Relaxed point defects in YHf3N4 (P63/mmc)

Each is one defect in a periodic cell, named by the atoms that it adds and removes. Nearby atoms may have rearranged, and its site needn't be the most stable one. Unless it was free, the lattice is the bulk crystal's, which may come from another functional.

One interstitial He atom (HeHf42N56Y14), relaxed in r2SCAN with the lattice free:
113
Lattice="6.4915 5.6218 0 1.6229 -8.4327 0 0 0 -21.5107" pbc="T T T"
N 1.615 -6.56 -20.23
N 3.242 -3.755 -20.224
N 6.499 -3.748 -20.224
N 1.628 -0.944 -20.23
N 4.865 -0.93 -20.224
N 3.249 1.881 -20.23
N 6.492 1.874 -20.227
Hf 1.625 -4.677 -18.907
Hf 4.872 -4.676 -18.905
Hf 3.252 -1.881 -18.905
Hf 6.482 -1.876 -18.905
Hf 1.623 0.937 -18.947
Hf 4.875 0.931 -18.907
Hf 6.483 3.746 -18.907
N 3.247 -5.645 -17.714
N 1.625 -2.818 -17.717
N 4.869 -2.811 -17.714
N 0.02 0.013 -17.714
N 3.224 0.01 -17.714
N 6.484 0.002 -17.717
N 4.874 2.816 -17.717
Y 1.52 -6.503 -16.14
Y 3.26 -3.775 -16.14
Y 6.508 -3.721 -16.14
Y 1.626 -1.054 -16.14
Y 4.837 -0.936 -16.14
He 1.623 0.937 -16.141
Y 3.346 1.935 -16.14
Y 6.492 1.874 -16.14
N 3.247 -5.646 -14.565
N 1.625 -2.818 -14.562
N 4.869 -2.811 -14.565
N 0.02 0.013 -14.565
N 3.224 0.01 -14.565
N 6.484 0.002 -14.562
N 4.874 2.816 -14.562
Hf 1.625 -4.677 -13.373
Hf 4.872 -4.676 -13.374
Hf 3.252 -1.881 -13.374
Hf 6.482 -1.876 -13.374
Hf 4.875 0.931 -13.373
Hf 6.483 3.746 -13.373
Hf 1.623 0.937 -13.333
N 3.242 -3.755 -12.055
N 6.499 -3.748 -12.055
N 4.865 -0.93 -12.055
N 6.492 1.874 -12.052
N 1.615 -6.56 -12.049
N 1.628 -0.944 -12.049
N 3.249 1.881 -12.049
Hf 1.623 -2.806 -10.76
Hf 4.869 -2.811 -10.762
Hf 6.496 -0.003 -10.76
Hf 4.864 2.808 -10.76
Hf 3.242 -5.618 -10.749
Hf 3.251 0.002 -10.749
Hf 6.49 5.616 -10.749
N 1.622 -4.682 -9.459
N 4.871 -4.685 -9.46
N 3.245 -1.876 -9.46
N 6.49 -1.872 -9.46
N 1.623 0.937 -9.461
N 4.872 0.936 -9.459
N 6.489 3.745 -9.459
Hf 1.623 -6.56 -8.135
Hf 3.246 -3.75 -8.137
Hf 6.493 -3.746 -8.137
Hf 1.624 -0.937 -8.135
Hf 4.866 -0.936 -8.137
Hf 3.245 1.875 -8.135
Hf 6.492 1.874 -8.139
N 1.623 -2.811 -6.952
N 4.869 -2.811 -6.953
N 6.491 0 -6.952
N 4.869 2.811 -6.952
N 3.245 -5.621 -6.949
N 3.247 0 -6.949
N 6.491 5.621 -6.949
Y 1.623 -4.685 -5.384
Y 4.87 -4.685 -5.384
Y 3.245 -1.875 -5.384
Y 6.491 -1.873 -5.384
Y 1.623 0.937 -5.384
Y 4.868 0.937 -5.384
Y 6.492 3.748 -5.384
N 3.245 -5.621 -3.819
N 1.623 -2.811 -3.817
N 4.869 -2.811 -3.816
N 3.247 0 -3.819
N 6.491 0 -3.817
N 4.869 2.811 -3.817
N 6.491 5.621 -3.819
Hf 1.623 -6.56 -2.633
Hf 3.246 -3.75 -2.631
Hf 6.493 -3.746 -2.631
Hf 1.624 -0.937 -2.633
Hf 4.866 -0.936 -2.631
Hf 3.245 1.875 -2.633
Hf 6.492 1.874 -2.63
N 1.622 -4.682 -1.309
N 4.871 -4.685 -1.308
N 3.245 -1.876 -1.308
N 6.49 -1.872 -1.308
N 1.623 0.937 -1.307
N 4.872 0.936 -1.309
N 6.489 3.745 -1.309
Hf 3.242 -5.618 -0.019
Hf 1.623 -2.806 -0.009
Hf 4.869 -2.811 -0.006
Hf 3.251 0.002 -0.019
Hf 6.496 -0.003 -0.009
Hf 4.864 2.808 -0.009
Hf 6.49 5.616 -0.019

One interstitial F atom (FHf42N56Y14), relaxed in r2SCAN with the lattice free:
113
Lattice="6.5015 5.6305 0 1.6254 -8.4457 0 0 0 -21.5559" pbc="T T T"
Hf 3.261 -5.627 -21.546
Hf 1.636 -2.816 -21.55
Hf 4.877 -2.813 -21.55
Hf 0.007 -0.009 -21.546
Hf 3.254 -0.007 -21.55
Hf 6.499 0 -21.546
Hf 4.881 2.813 -21.545
N 1.63 -6.571 -20.262
N 3.256 -3.759 -20.253
N 6.505 -3.753 -20.256
N 1.628 -0.939 -20.253
N 4.884 -0.939 -20.253
N 3.254 1.872 -20.256
N 6.509 1.874 -20.256
Hf 1.63 -4.694 -18.929
Hf 4.882 -4.692 -18.933
Hf 3.256 -1.879 -18.94
Hf 6.507 -1.88 -18.929
Hf 1.631 0.937 -18.929
Hf 4.879 0.935 -18.933
Hf 6.508 3.75 -18.933
N 3.256 -5.632 -17.75
N 0.005 -0.003 -17.75
N 6.505 -0.002 -17.75
N 1.631 -2.817 -17.749
N 4.881 -2.817 -17.749
N 3.256 -0.003 -17.749
N 4.881 2.813 -17.75
Y 1.63 -6.571 -16.183
Y 3.255 -3.755 -16.183
Y 6.506 -3.756 -16.183
Y 1.631 -0.94 -16.183
Y 4.881 -0.941 -16.183
Y 3.256 1.875 -16.183
Y 6.507 1.875 -16.183
N 3.256 -5.632 -14.615
N 1.631 -2.817 -14.616
N 4.881 -2.817 -14.616
N 0.005 -0.003 -14.615
N 3.256 -0.003 -14.616
N 6.506 -0.002 -14.615
N 4.881 2.813 -14.615
Hf 1.63 -4.694 -13.436
Hf 4.882 -4.692 -13.433
Hf 3.256 -1.879 -13.425
Hf 6.507 -1.88 -13.436
Hf 1.631 0.937 -13.436
Hf 4.879 0.935 -13.433
Hf 6.509 3.75 -13.433
N 1.63 -6.571 -12.103
N 3.256 -3.759 -12.113
N 6.505 -3.753 -12.11
N 1.628 -0.939 -12.113
N 4.884 -0.939 -12.113
N 3.254 1.872 -12.11
N 6.509 1.874 -12.11
Hf 3.261 -5.627 -10.819
Hf 1.636 -2.816 -10.816
Hf 4.877 -2.813 -10.816
Hf 0.007 -0.009 -10.819
Hf 3.254 -0.007 -10.816
Hf 6.499 0 -10.819
Hf 4.881 2.813 -10.82
N 1.624 -4.706 -9.518
N 4.878 -4.693 -9.52
N 3.256 -1.879 -9.521
N 6.52 -1.879 -9.518
N 1.624 0.948 -9.518
N 4.882 0.933 -9.52
N 6.509 3.754 -9.52
Hf 1.63 -6.571 -8.176
Hf 6.502 -3.77 -8.196
Hf 3.263 -3.75 -8.203
Hf 1.632 -0.95 -8.203
Hf 4.872 -0.937 -8.203
Hf 3.271 1.878 -8.196
Hf 6.496 1.886 -8.196
N 3.293 -5.615 -7.06
N 6.472 0.021 -7.06
N 6.504 5.587 -7.06
N 1.628 -2.806 -7.01
N 4.873 -2.825 -7.01
N 3.266 -0.005 -7.01
N 4.881 2.813 -6.999
F 1.63 -6.571 -5.408
Y 4.857 -4.731 -5.405
Y 1.627 -4.531 -5.404
Y 6.367 -1.963 -5.404
Y 3.256 -1.879 -5.405
Y 1.773 0.857 -5.404
Y 4.925 0.934 -5.405
Y 6.487 3.791 -5.405
N 1.628 -2.806 -3.799
N 4.873 -2.825 -3.799
N 3.267 -0.005 -3.799
N 4.881 2.813 -3.811
N 3.292 -5.615 -3.75
N 6.473 0.021 -3.75
N 6.504 5.588 -3.75
Hf 1.63 -6.571 -2.633
Hf 6.502 -3.77 -2.613
Hf 3.263 -3.75 -2.607
Hf 1.632 -0.95 -2.607
Hf 4.872 -0.937 -2.607
Hf 3.27 1.878 -2.613
Hf 6.496 1.886 -2.613
N 1.624 -4.705 -1.291
N 4.878 -4.693 -1.289
N 3.256 -1.879 -1.288
N 6.52 -1.879 -1.291
N 1.624 0.948 -1.291
N 4.882 0.933 -1.29
N 6.509 3.754 -1.29

One interstitial H atom (HHf42N56Y14), relaxed in r2SCAN with the lattice free:
113
Lattice="6.4895 5.62 0 1.6224 -8.4301 0 0 0 -21.5223" pbc="T T T"
N 1.627 -6.559 -20.238
N 3.251 -3.749 -20.233
N 6.491 -3.747 -20.235
N 1.627 -0.94 -20.233
N 4.872 -0.938 -20.233
N 3.25 1.867 -20.235
N 6.498 1.873 -20.235
Hf 1.625 -4.686 -18.907
Hf 4.872 -4.685 -18.911
Hf 3.25 -1.875 -18.913
Hf 6.496 -1.877 -18.907
Hf 1.628 0.937 -18.907
Hf 4.872 0.934 -18.911
Hf 6.495 3.744 -18.911
N 3.25 -5.621 -17.725
N 1.628 -2.812 -17.726
N 4.872 -2.811 -17.726
N 0.006 -0.003 -17.725
N 3.249 -0.003 -17.726
N 6.494 -0.002 -17.725
N 4.872 2.808 -17.725
Y 1.627 -6.559 -16.158
Y 3.251 -3.749 -16.157
Y 6.493 -3.749 -16.157
Y 1.626 -0.939 -16.157
Y 4.872 -0.938 -16.157
Y 3.251 1.87 -16.157
Y 6.495 1.873 -16.157
N 3.25 -5.621 -14.589
N 1.628 -2.812 -14.589
N 4.872 -2.811 -14.589
N 0.006 -0.002 -14.589
N 3.249 -0.003 -14.589
N 6.494 -0.003 -14.589
N 4.872 2.808 -14.59
Hf 1.625 -4.686 -13.408
Hf 4.872 -4.685 -13.403
Hf 3.25 -1.875 -13.402
Hf 6.496 -1.877 -13.408
Hf 1.628 0.937 -13.408
Hf 4.872 0.934 -13.403
Hf 6.495 3.744 -13.403
N 1.627 -6.559 -12.077
N 3.251 -3.749 -12.082
N 6.491 -3.747 -12.08
N 1.627 -0.94 -12.082
N 4.872 -0.938 -12.082
N 3.25 1.867 -12.08
N 6.498 1.873 -12.08
Hf 3.253 -5.619 -10.787
Hf 1.631 -2.817 -10.781
Hf 4.874 -2.807 -10.781
Hf 0.006 -0.007 -10.787
Hf 3.244 -0.003 -10.781
Hf 6.49 -0.001 -10.787
Hf 4.872 2.808 -10.789
N 1.623 -4.688 -9.485
N 4.87 -4.686 -9.488
N 3.25 -1.875 -9.488
N 6.499 -1.878 -9.485
N 1.628 0.939 -9.485
N 4.873 0.933 -9.488
N 6.495 3.746 -9.488
Hf 1.627 -6.559 -8.178
Hf 6.49 -3.757 -8.162
Hf 3.251 -3.743 -8.167
Hf 1.631 -0.943 -8.167
Hf 4.867 -0.94 -8.167
Hf 3.259 1.871 -8.162
Hf 6.49 1.879 -8.162
N 3.266 -5.614 -6.997
N 1.627 -2.811 -6.978
N 4.871 -2.814 -6.978
N 0.004 -0.02 -6.997
N 3.251 -0.002 -6.978
N 6.479 0.008 -6.997
N 4.872 2.808 -6.97
H 1.627 -6.559 -5.397
Y 1.628 -4.662 -5.396
Y 4.868 -4.689 -5.396
Y 3.25 -1.875 -5.396
Y 6.474 -1.887 -5.396
Y 1.647 0.922 -5.396
Y 4.877 0.933 -5.396
Y 6.494 3.75 -5.396
N 3.265 -5.614 -3.796
N 1.627 -2.811 -3.815
N 4.871 -2.814 -3.815
N 0.004 -0.02 -3.796
N 3.251 -0.002 -3.815
N 6.48 0.007 -3.796
N 4.872 2.808 -3.823
Hf 1.627 -6.559 -2.615
Hf 6.49 -3.757 -2.631
Hf 3.252 -3.743 -2.625
Hf 1.631 -0.943 -2.625
Hf 4.867 -0.94 -2.625
Hf 3.259 1.871 -2.631
Hf 6.49 1.879 -2.631
N 1.623 -4.687 -1.308
N 4.87 -4.686 -1.305
N 3.25 -1.875 -1.304
N 6.498 -1.878 -1.308
N 1.628 0.939 -1.308
N 4.873 0.933 -1.305
N 6.495 3.746 -1.305
Hf 3.253 -5.619 -0.006
Hf 1.631 -2.817 -0.012
Hf 4.874 -2.807 -0.012
Hf 0.006 -0.006 -0.006
Hf 3.244 -0.003 -0.012
Hf 6.49 -0.001 -0.006
Hf 4.872 2.808 -0.004

One interstitial O atom (Hf42N56OY14), relaxed in r2SCAN with the lattice free:
113
Lattice="6.5053 5.6337 0 1.6263 -8.4506 0 0 0 -21.5421" pbc="T T T"
Hf 3.263 -5.634 -21.532
Hf 1.634 -2.822 -21.538
Hf 4.885 -2.816 -21.538
Hf 0.004 -0.007 -21.532
Hf 3.254 -0.003 -21.538
Hf 6.507 0.001 -21.532
Hf 4.884 2.815 -21.538
N 1.631 -6.575 -20.246
N 3.259 -3.759 -20.241
N 6.508 -3.758 -20.241
N 1.63 -0.942 -20.241
N 4.884 -0.94 -20.241
N 3.259 1.874 -20.241
N 6.511 1.878 -20.241
Hf 1.63 -4.697 -18.912
Hf 4.883 -4.695 -18.917
Hf 3.258 -1.88 -18.918
Hf 6.511 -1.881 -18.912
Hf 1.632 0.938 -18.912
Hf 4.883 0.935 -18.917
Hf 6.512 3.754 -18.917
N 3.258 -5.635 -17.735
N 1.631 -2.819 -17.737
N 4.884 -2.819 -17.737
N 0.006 -0.003 -17.735
N 3.258 -0.002 -17.737
N 6.509 -0.002 -17.735
N 4.884 2.815 -17.738
Y 1.631 -6.575 -16.172
Y 3.258 -3.757 -16.17
Y 6.51 -3.758 -16.172
Y 1.632 -0.942 -16.17
Y 4.883 -0.941 -16.17
Y 3.258 1.876 -16.172
Y 6.51 1.876 -16.172
N 3.256 -5.638 -14.598
N 1.634 -2.821 -14.605
N 4.884 -2.816 -14.605
N 0.004 0 -14.598
N 3.255 -0.003 -14.605
N 6.513 -0.002 -14.598
N 4.884 2.815 -14.605
Hf 1.63 -4.694 -13.417
Hf 4.884 -4.692 -13.42
Hf 3.258 -1.88 -13.404
Hf 6.508 -1.883 -13.417
Hf 1.635 0.937 -13.417
Hf 4.879 0.934 -13.42
Hf 6.515 3.751 -13.42
N 1.631 -6.575 -12.085
N 3.255 -3.773 -12.104
N 6.512 -3.749 -12.094
N 1.62 -0.931 -12.104
N 4.898 -0.936 -12.104
N 3.249 1.873 -12.094
N 6.517 1.87 -12.094
Hf 3.258 -5.632 -10.788
Hf 1.646 -2.804 -10.817
Hf 4.864 -2.814 -10.817
Hf 0.008 -0.005 -10.788
Hf 3.263 -0.022 -10.817
Hf 6.506 -0.004 -10.788
Hf 4.884 2.815 -10.836
N 1.626 -4.74 -9.489
N 4.905 -4.695 -9.528
N 3.258 -1.88 -9.512
N 6.55 -1.863 -9.489
N 1.596 0.963 -9.489
N 4.872 0.954 -9.528
N 6.502 3.735 -9.528
Hf 6.499 -3.765 -8.19
Hf 3.257 -3.745 -8.195
Hf 1.643 -0.947 -8.195
Hf 4.873 -0.948 -8.195
Hf 3.27 1.869 -8.19
Hf 6.51 1.889 -8.19
Hf 1.631 -6.575 -7.991
N 3.427 -5.538 -7.094
N 6.341 0.096 -7.094
N 6.511 5.436 -7.094
N 1.633 -2.822 -6.987
N 4.886 -2.816 -6.987
N 3.254 -0.002 -6.987
N 4.884 2.815 -6.993
O 1.631 -6.575 -5.916
Y 4.877 -4.708 -5.395
Y 1.634 -4.609 -5.361
Y 3.258 -1.88 -5.394
Y 6.433 -1.922 -5.361
Y 1.706 0.891 -5.361
Y 4.897 0.936 -5.395
Y 6.504 3.765 -5.395
N 3.267 -5.632 -3.778
N 1.631 -2.8 -3.782
N 4.868 -2.829 -3.782
N 0.004 -0.012 -3.778
N 3.274 -0.011 -3.782
N 6.502 0.004 -3.778
N 4.884 2.815 -3.814
Hf 1.631 -6.575 -2.599
Hf 3.261 -3.752 -2.603
Hf 6.506 -3.772 -2.615
Hf 1.635 -0.947 -2.603
Hf 4.877 -0.941 -2.603
Hf 3.272 1.879 -2.615
Hf 6.5 1.887 -2.615
N 1.624 -4.699 -1.285
N 4.877 -4.697 -1.285
N 3.258 -1.88 -1.282
N 6.516 -1.885 -1.285
N 1.633 0.944 -1.285
N 4.888 0.931 -1.285
N 6.513 3.76 -1.285

One interstitial Mg atom (Hf42MgN56Y14), relaxed in r2SCAN with the lattice free:
113
Lattice="6.5126 5.6401 0 1.6282 -8.4601 0 0 0 -21.592" pbc="T T T"
N 3.296 -3.787 -20.376
N 6.522 -3.821 -20.369
N 1.59 -0.967 -20.376
N 4.886 -0.899 -20.376
N 3.303 1.911 -20.369
N 6.46 1.897 -20.369
N 1.629 -6.584 -20.235
Hf 1.621 -4.374 -19.165
Hf 6.231 -2.056 -19.165
Hf 1.919 0.777 -19.165
Hf 4.852 -4.739 -18.967
Hf 3.257 -1.884 -19.025
Hf 4.932 0.924 -18.967
Hf 6.501 3.802 -18.967
Mg 1.629 -6.584 -18.159
N 3.282 -5.642 -17.772
N 6.499 0.016 -17.772
N 4.886 2.816 -17.803
N 6.503 5.613 -17.772
N 4.854 -2.865 -17.75
N 1.61 -2.777 -17.75
N 3.308 -0.012 -17.75
Y 3.249 -3.765 -16.189
Y 6.511 -3.762 -16.169
Y 4.89 -0.951 -16.189
Y 1.633 -0.937 -16.189
Y 3.257 1.872 -16.169
Y 6.517 1.877 -16.169
Y 1.629 -6.584 -15.762
N 3.286 -5.628 -14.558
N 1.628 -2.819 -14.596
N 4.881 -2.828 -14.596
N 3.263 -0.006 -14.596
N 6.485 0.012 -14.558
N 4.886 2.816 -14.603
N 6.514 5.602 -14.558
Hf 1.632 -4.679 -13.352
Hf 4.875 -4.711 -13.415
Hf 3.257 -1.884 -13.414
Hf 6.49 -1.894 -13.352
Hf 1.65 0.92 -13.352
Hf 4.897 0.93 -13.415
Hf 6.514 3.768 -13.415
N 3.276 -3.754 -12.063
N 6.515 -3.781 -12.059
N 1.629 -0.965 -12.063
N 4.868 -0.934 -12.063
N 3.271 1.885 -12.059
N 6.499 1.882 -12.059
N 1.629 -6.584 -12.043
Hf 3.245 -5.64 -10.766
Hf 1.631 -2.832 -10.78
Hf 4.892 -2.819 -10.78
Hf 0.011 0.004 -10.766
Hf 3.25 -0.002 -10.78
Hf 6.516 -0.017 -10.766
Hf 4.886 2.816 -10.774
N 1.625 -4.697 -9.478
N 4.884 -4.706 -9.49
N 3.257 -1.884 -9.488
N 6.509 -1.892 -9.478
N 1.638 0.936 -9.478
N 4.888 0.935 -9.49
N 6.513 3.758 -9.49
Hf 1.629 -6.584 -8.175
Hf 3.261 -3.767 -8.158
Hf 6.511 -3.762 -8.158
Hf 1.625 -0.947 -8.158
Hf 4.886 -0.94 -8.158
Hf 3.257 1.873 -8.158
Hf 6.517 1.876 -8.158
N 3.256 -5.643 -6.976
N 1.633 -2.824 -6.979
N 4.883 -2.821 -6.979
N 0.003 -0.004 -6.976
N 3.255 -0.008 -6.979
N 6.513 -0.006 -6.976
N 4.886 2.816 -6.979
Y 1.625 -4.71 -5.408
Y 4.889 -4.702 -5.414
Y 3.257 -1.884 -5.413
Y 6.52 -1.885 -5.408
Y 1.627 0.942 -5.408
Y 4.881 0.937 -5.414
Y 6.514 3.751 -5.414
N 3.261 -5.64 -3.857
N 0.003 -0.01 -3.857
N 6.508 -0.003 -3.857
N 1.63 -2.817 -3.849
N 4.879 -2.828 -3.849
N 3.264 -0.009 -3.849
N 4.886 2.816 -3.835
Hf 1.629 -6.584 -2.658
Hf 3.253 -3.773 -2.66
Hf 6.521 -3.752 -2.67
Hf 1.624 -0.936 -2.66
Hf 4.895 -0.944 -2.66
Hf 3.243 1.876 -2.67
Hf 6.521 1.864 -2.67
N 3.257 -1.884 -1.372
N 1.622 -4.676 -1.346
N 4.889 -4.716 -1.345
N 6.492 -1.905 -1.346
N 1.658 0.927 -1.346
N 4.894 0.944 -1.345
N 6.502 3.758 -1.345
Hf 1.638 -8.413 -0.063
Hf 3.208 -5.662 -0.063
Hf 6.554 -0.038 -0.063
Hf 4.842 -2.853 -0.036
Hf 1.626 -2.772 -0.036
Hf 3.304 -0.028 -0.036
Hf 4.886 2.816 -0.019

One interstitial S atom (Hf42N56SY14), relaxed in r2SCAN with the lattice free:
113
Lattice="6.52 5.6465 0 1.63 -8.4698 0 0 0 -21.653" pbc="T T T"
Hf 3.276 -5.636 -21.625
Hf 1.634 -2.844 -21.625
Hf 4.873 -2.817 -21.625
Hf 0.001 -0.001 -21.598
Hf 3.255 -0.018 -21.628
Hf 6.539 0.002 -21.628
Hf 4.88 2.835 -21.628
N 1.635 -6.599 -20.328
N 3.261 -3.766 -20.318
N 6.527 -3.757 -20.328
N 1.62 -0.941 -20.328
N 4.879 -0.919 -20.321
N 3.287 1.879 -20.321
N 6.507 1.859 -20.321
Hf 1.631 -4.708 -18.99
Hf 4.893 -4.706 -18.99
Hf 3.26 -1.883 -18.99
Hf 6.508 -1.886 -18.999
Hf 4.891 0.94 -18.976
Hf 1.635 0.952 -18.999
Hf 6.53 3.753 -18.999
N 3.262 -5.648 -17.81
N 1.63 -2.825 -17.81
N 4.891 -2.823 -17.81
N 0.001 -0.001 -17.818
N 3.259 -0.005 -17.82
N 6.525 -0.001 -17.82
N 4.889 2.825 -17.819
Y 1.633 -6.592 -16.257
Y 3.261 -3.766 -16.267
Y 6.522 -3.763 -16.257
Y 1.628 -0.943 -16.257
Y 4.892 -0.944 -16.253
Y 3.26 1.88 -16.253
Y 6.522 1.882 -16.253
N 3.26 -5.646 -14.684
N 1.633 -2.825 -14.684
N 4.89 -2.826 -14.684
N 0.001 -0.001 -14.689
N 3.26 -0.002 -14.689
N 6.522 -0.002 -14.689
N 4.891 2.823 -14.689
Hf 1.629 -4.708 -13.505
Hf 4.893 -4.708 -13.505
Hf 3.261 -1.881 -13.505
Hf 6.525 -1.884 -13.503
Hf 1.629 0.937 -13.503
Hf 4.891 0.94 -13.505
Hf 6.52 3.766 -13.503
N 1.631 -6.583 -12.185
N 3.261 -3.766 -12.187
N 6.515 -3.769 -12.185
N 1.636 -0.946 -12.185
N 4.89 -0.946 -12.185
N 3.259 1.884 -12.185
N 6.525 1.881 -12.185
Hf 3.261 -5.649 -10.892
Hf 1.631 -2.824 -10.892
Hf 4.892 -2.825 -10.892
Hf 0.001 -0.001 -10.901
Hf 3.26 0.006 -10.898
Hf 6.515 -0.006 -10.898
Hf 4.898 2.819 -10.898
N 1.636 -4.71 -9.606
N 4.891 -4.701 -9.606
N 3.256 -1.886 -9.606
N 6.52 -1.882 -9.604
N 1.634 0.94 -9.604
N 4.891 0.94 -9.607
N 6.52 3.761 -9.604
Hf 1.629 -6.588 -8.28
Hf 6.521 -3.768 -8.28
Hf 1.633 -0.941 -8.28
Hf 4.87 -0.938 -8.28
Hf 3.276 1.897 -8.28
Hf 6.528 1.86 -8.28
Hf 3.261 -3.766 -8.249
N 0.001 -0.001 -7.193
N 3.266 -5.629 -7.089
N 1.645 -2.838 -7.089
N 4.872 -2.83 -7.089
N 3.272 -0.005 -7.093
N 6.519 0.009 -7.093
N 4.883 2.814 -7.093
Y 6.389 -1.813 -5.603
Y 1.758 1.019 -5.603
Y 6.526 3.613 -5.603
Y 1.647 -4.739 -5.469
Y 4.911 -4.677 -5.469
Y 3.226 -1.881 -5.469
Y 4.891 0.94 -5.489
S 0.001 -0.001 -4.24
N 3.275 -5.635 -3.849
N 1.635 -2.843 -3.849
N 4.873 -2.819 -3.849
N 3.263 0.006 -3.846
N 6.514 -0.004 -3.846
N 4.897 2.817 -3.846
Hf 4.889 -0.936 -2.688
Hf 3.268 1.879 -2.688
Hf 6.516 1.876 -2.688
Hf 1.644 -6.543 -2.587
Hf 3.261 -3.766 -2.635
Hf 6.475 -3.777 -2.587
Hf 1.664 -0.977 -2.587
N 0.001 -0.001 -1.911
N 1.631 -4.72 -1.302
N 4.903 -4.7 -1.302
N 3.25 -1.877 -1.302
N 4.891 0.94 -1.287
N 6.211 -1.722 -1.193
N 1.926 1.128 -1.193
N 6.537 3.414 -1.193

One interstitial Co atom (CoHf42N56Y14), relaxed in r2SCAN with the lattice free:
113
Lattice="6.499 5.6211 -0.0142 1.6345 -8.4429 -0.0317 0.0998 -0.0613 -21.6377" pbc="T T T"
N 1.784 -6.665 -20.48
N 6.651 -3.854 -20.443
N 3.401 -3.849 -20.418
N 1.765 -1.119 -20.436
N 5.047 -1.053 -20.402
N 3.448 1.823 -20.434
N 6.655 1.76 -20.415
Hf 1.95 0.728 -19.328
Hf 5.033 -4.74 -19.076
Hf 3.399 -1.986 -19.063
Hf 6.681 -1.947 -19.056
Hf 5.036 0.822 -19.059
Hf 6.622 3.619 -19.059
Hf 1.772 -4.826 -19.034
N 3.507 -5.577 -17.928
N 1.738 -2.912 -17.853
N 5.013 -2.887 -17.859
N 3.421 -0.116 -17.904
N 4.982 2.731 -17.859
N 6.578 5.359 -17.922
N 6.542 -0.031 -17.778
Co 2.366 -7.004 -17.64
Y 4.904 -0.987 -16.257
Y 1.676 -0.944 -16.283
Y 3.259 1.819 -16.285
Y 3.308 -3.791 -16.238
Y 6.573 -3.796 -16.25
Y 6.537 1.854 -16.238
Y 1.478 -6.481 -15.805
N 4.883 -2.835 -14.661
N 3.239 -0.004 -14.654
N 4.87 2.8 -14.651
N 3.273 -5.627 -14.616
N 1.631 -2.814 -14.649
N 8.131 -2.846 -14.632
N 6.404 0.043 -14.546
Hf 4.878 -4.705 -13.484
Hf 3.248 -1.89 -13.48
Hf 6.507 3.748 -13.458
Hf 1.622 -4.646 -13.376
Hf 6.452 -1.909 -13.394
Hf 1.626 0.923 -13.397
Hf 4.85 0.945 -13.446
N 1.628 -6.572 -12.106
N 3.271 -3.758 -12.116
N 6.516 -3.783 -12.132
N 1.635 -0.959 -12.105
N 4.855 -0.938 -12.11
N 3.243 1.877 -12.088
N 6.483 1.868 -12.106
Hf 3.253 -5.643 -10.823
Hf 1.629 -2.821 -10.82
Hf 4.878 -2.831 -10.836
Hf 8.137 -2.823 -10.84
Hf 3.256 -0.024 -10.817
Hf 6.517 -0.022 -10.821
Hf 4.88 2.806 -10.818
N 1.638 -4.698 -9.521
N 4.892 -4.71 -9.541
N 3.263 -1.893 -9.526
N 6.509 -1.899 -9.537
N 1.638 0.923 -9.51
N 4.884 0.92 -9.528
N 6.508 3.732 -9.525
Hf 1.647 -6.585 -8.205
Hf 3.271 -3.771 -8.207
Hf 6.524 -3.774 -8.22
Hf 1.642 -0.956 -8.188
Hf 4.895 -0.959 -8.202
Hf 3.262 1.854 -8.186
Hf 6.518 1.851 -8.201
N 3.278 -5.651 -7.026
N 1.649 -2.837 -7.012
N 4.903 -2.841 -7.027
N 8.153 -2.842 -7.042
N 3.274 -0.025 -7.012
N 6.526 -0.027 -7.025
N 4.896 2.789 -7.014
Y 1.659 -4.716 -5.453
Y 4.91 -4.72 -5.467
Y 3.28 -1.905 -5.453
Y 6.53 -1.906 -5.466
Y 1.653 0.911 -5.434
Y 4.904 0.909 -5.45
Y 6.527 3.723 -5.448
N 3.287 -5.66 -3.894
N 1.661 -2.845 -3.874
N 4.916 -2.844 -3.892
N 0.034 -0.029 -3.865
N 3.284 -0.03 -3.881
N 6.538 -0.038 -3.894
N 4.91 2.779 -3.877
Hf 1.667 -6.606 -2.707
Hf 3.301 -3.786 -2.708
Hf 6.547 -3.791 -2.722
Hf 1.667 -0.971 -2.689
Hf 4.91 -0.969 -2.686
Hf 3.288 1.846 -2.688
Hf 6.54 1.833 -2.709
N 1.669 -4.73 -1.372
N 4.927 -4.714 -1.384
N 3.291 -1.937 -1.378
N 6.558 -1.921 -1.388
N 1.671 0.899 -1.378
N 4.942 0.909 -1.382
N 6.541 3.705 -1.373
Hf 3.298 -5.666 -0.088
Hf 1.68 -2.849 -0.065
Hf 4.938 -2.84 -0.088
Hf 3.329 -0.057 -0.108
Hf 6.553 -0.055 -0.067
Hf 0.045 -0.034 -0.056
Hf 4.908 2.756 -0.079
